Relaxed surfaces of Ge3ZnO4Sc4 (P-4m2)

Miller indices refer to the conventional cell with roughly a = 3.7 Å, c = 13.6 Å. A slab's termination, or an adsorbate's site, needn't be the most stable one. Unless it was free, the lattice is the bulk crystal's, which may come from another functional.

A (001) slab (3 Ge, 4 O, 4 Sc and 1 Zn atoms), relaxed in PBEsol with the first 5 atoms held:
12
Lattice="3.6916 0 0 0 3.6916 0 0 0 25.9431" pbc="T T F"
Ge 0 0 11.745
Ge 1.846 1.846 11.745
Sc 0 1.846 14.152
O 0 0 15.144
O 1.846 1.846 15.089
Sc 0 1.846 7.583
O 0 0 8.364
O 1.846 1.846 8.362
Sc 1.846 0 9.428
Sc 1.846 0 16.044
Ge 1.846 1.846 18.471
Zn 0 0 18.694

A (102) slab (12 Ge, 16 O, 16 Sc and 4 Zn atoms), relaxed in PBEsol with the first 24 atoms held:
48
Lattice="3.6916 0 0 0 15.3834 0 0 0 26.2619" pbc="T T F"
O 1.846 0.276 10.689
Zn 0 4.148 10.703
O 1.846 8.021 10.718
Ge 0 11.84 10.703
Sc 0 1.111 11.145
Sc 0 8.842 11.167
Sc 1.846 6.3 11.88
Sc 1.846 13.952 11.859
Ge 1.846 3.262 12.323
O 0 7.086 12.31
Ge 1.846 10.954 12.323
O 0 14.822 12.335
Zn 0 2.376 13.942
Ge 0 10.068 13.942
O 1.846 13.887 13.927
O 1.846 6.249 13.956
Sc 0 7.07 14.406
Sc 0 14.722 14.384
Sc 1.846 4.528 15.119
Sc 1.846 12.18 15.097
O 0 5.314 15.549
Ge 1.846 1.49 15.561
Ge 1.846 9.182 15.561
O 0 13.05 15.573
O 1.846 2.001 7.382
O 1.846 9.85 7.472
Ge 0 13.525 7.515
Sc 0 2.739 7.889
Zn 0 6.003 7.923
Sc 0 10.613 7.953
Sc 1.846 0.327 8.605
Sc 1.846 8.17 8.641
Ge 1.846 12.758 9.029
O 0 1.169 9.084
Ge 1.846 4.805 9.123
O 0 8.934 9.108
Zn 0 0.62 17.08
O 1.846 4.517 17.18
Ge 0 8.263 17.234
O 1.846 12.112 17.161
Sc 0 5.273 17.647
Sc 0 12.911 17.652
Sc 1.846 2.795 18.254
Sc 1.846 10.447 18.31
Ge 1.846 15.229 18.499
O 0 3.484 18.728
Ge 1.846 7.507 18.749
O 0 11.205 18.8

A (103) slab (12 Ge, 16 O, 16 Sc and 4 Zn atoms), relaxed in PBEsol with the first 16 atoms held:
48
Lattice="3.6916 0 0 0 17.4582 0 0 0 26.3118" pbc="T T F"
Sc 1.846 2.429 11.127
O 0 3.121 11.695
O 1.846 11.847 11.692
Sc 0 12.582 12.296
Ge 1.846 6.92 12.425
Zn 0 15.649 12.425
Sc 1.846 9.952 12.525
O 1.846 1.993 13.157
O 0 10.719 13.154
Sc 0 2.717 13.752
Ge 0 5.749 13.852
Ge 1.846 14.478 13.852
Sc 1.846 0.087 13.981
O 0 0.78 14.549
O 1.846 9.505 14.546
Sc 0 10.24 15.15
O 1.846 6.612 7.494
Sc 0 7.29 8.09
Ge 0 10.313 8.139
Ge 1.846 1.773 8.25
Sc 1.846 4.737 8.403
O 1.846 14.179 8.771
O 0 5.378 8.883
Zn 0 0.535 9.389
Sc 0 14.856 9.373
Ge 1.846 9.299 9.491
Sc 1.846 12.329 9.657
O 0 13.071 10.296
O 1.846 4.376 10.385
Ge 0 8.127 10.947
Ge 1.846 16.791 10.881
Sc 0 5.067 10.986
Ge 1.846 4.547 15.342
Sc 1.846 7.603 15.323
Zn 0 13.283 15.277
O 0 8.341 15.989
O 1.846 17.132 16.005
Sc 0 0.341 16.603
Ge 1.846 12.21 16.663
Ge 0 3.322 16.757
Sc 1.846 15.248 16.757
O 0 15.837 17.344
O 1.846 7.207 17.424
Sc 0 7.797 17.944
Zn 0 10.795 18.082
Ge 1.846 2.337 18.155
Sc 1.846 5.27 18.204
O 0 5.953 18.817

A (104) slab (15 Ge, 20 O, 20 Sc and 5 Zn atoms), relaxed in PBEsol with the first 24 atoms held:
60
Lattice="3.6916 0 0 0 20.0046 0 0 0 28.594" pbc="T T F"
O 1.846 0.037 12.431
Ge 1.846 5.017 12.409
O 1.846 9.998 12.386
Ge 1.846 15.02 12.409
Sc 1.846 8.004 12.94
Sc 1.846 18.037 12.974
Sc 0 0.668 13.122
Sc 0 10.64 13.089
O 0 18.641 13.635
Ge 0 3.655 13.654
O 0 8.673 13.673
Zn 0 13.657 13.654
Ge 1.846 2.292 14.899
O 1.846 7.273 14.877
Ge 1.846 12.295 14.899
O 1.846 17.316 14.921
Sc 1.846 5.279 15.431
Sc 1.846 15.312 15.464
Sc 0 7.915 15.579
Sc 0 17.948 15.613
Ge 0 0.93 16.144
Zn 0 10.932 16.144
O 0 15.916 16.126
O 0 5.948 16.163
O 1.846 5.617 7.503
Sc 1.846 3.705 8.099
Sc 0 6.218 8.223
O 0 4.157 8.687
Ge 0 9.088 8.69
Zn 0 18.974 8.984
O 1.846 2.713 9.86
Ge 1.846 7.881 9.885
O 1.846 12.781 9.858
Ge 1.846 17.662 10.03
Sc 1.846 0.686 10.513
Sc 1.846 10.808 10.464
Sc 0 13.343 10.554
Sc 0 3.357 10.669
Ge 0 6.439 11.143
Zn 0 16.366 11.097
O 0 1.365 11.158
O 0 11.454 11.203
Ge 1.846 9.674 17.288
O 1.846 4.518 17.366
O 1.846 14.605 17.401
Ge 1.846 19.523 17.431
Sc 1.846 2.567 17.91
Sc 1.846 12.644 17.881
Sc 0 5.237 18.046
Sc 0 15.175 18.089
O 0 13.137 18.557
O 0 3.234 18.739
Zn 0 8.636 18.667
Ge 0 18.063 18.657
Ge 1.846 7.228 19.246
O 1.846 1.775 19.901
Ge 1.846 16.889 19.9
Sc 1.846 19.715 20.358
Sc 0 2.212 20.491
O 0 0.301 21.076

A (203) slab (18 Ge, 24 O, 24 Sc and 6 Zn atoms), relaxed in PBEsol with the first 27 atoms held:
72
Lattice="3.6916 0 0 0 29.1754 0 0 0 25.9997" pbc="T T F"
Sc 1.846 8.512 10.943
O 0 9.341 11.283
O 1.846 23.98 11.304
Ge 1.846 5.542 11.719
Zn 0 20.13 11.719
Sc 0 24.846 11.659
Sc 1.846 0.826 11.779
O 1.846 16.28 12.135
O 0 1.744 12.156
Sc 0 17.16 12.496
Ge 0 12.486 12.573
Ge 1.846 27.073 12.573
Sc 1.846 22.399 12.65
O 1.846 8.692 13.011
O 0 23.228 12.99
Zn 0 4.842 13.427
Sc 0 9.558 13.367
Ge 1.846 19.429 13.427
Sc 1.846 14.713 13.487
O 1.846 0.991 13.842
O 0 15.631 13.863
Sc 0 1.872 14.203
Ge 1.846 11.785 14.281
Ge 0 26.373 14.281
Sc 1.846 7.111 14.358
O 0 7.94 14.698
O 1.846 22.579 14.719
Ge 0 29.103 7.432
O 1.846 25.432 7.876
Sc 0 26.244 8.263
Sc 1.846 2.166 8.432
O 1.846 17.639 8.647
O 0 3.051 8.656
Zn 0 21.652 8.793
Ge 1.846 28.512 9.036
Sc 0 18.439 9.069
Ge 0 13.837 9.21
Sc 1.846 23.89 9.226
O 1.846 10.094 9.591
O 0 24.71 9.608
Sc 0 10.897 9.986
Sc 1.846 16.118 10.05
Ge 1.846 20.618 10.08
Zn 0 6.336 10.272
O 1.846 2.377 10.405
O 0 17.02 10.44
Sc 0 3.257 10.698
Ge 1.846 13.184 10.779
Ge 0 27.831 10.795
Ge 1.846 4.16 15.026
Zn 0 18.687 15.035
Sc 0 23.392 15.089
Sc 1.846 28.586 15.293
O 1.846 14.88 15.539
O 0 0.319 15.565
Sc 0 15.731 15.945
Ge 1.846 25.685 15.863
Sc 1.846 21.006 15.993
Ge 0 11.062 16.056
O 1.846 7.338 16.402
O 0 21.74 16.378
Ge 1.846 18.126 16.536
Zn 0 3.526 16.653
Sc 0 8.151 16.789
Sc 1.846 13.348 16.858
O 0 14.157 17.267
O 1.846 28.912 17.362
Sc 0 0.595 17.525
Sc 1.846 5.77 17.669
Ge 1.846 10.455 17.655
Ge 1.846 2.899 18.094
O 0 6.509 18.076
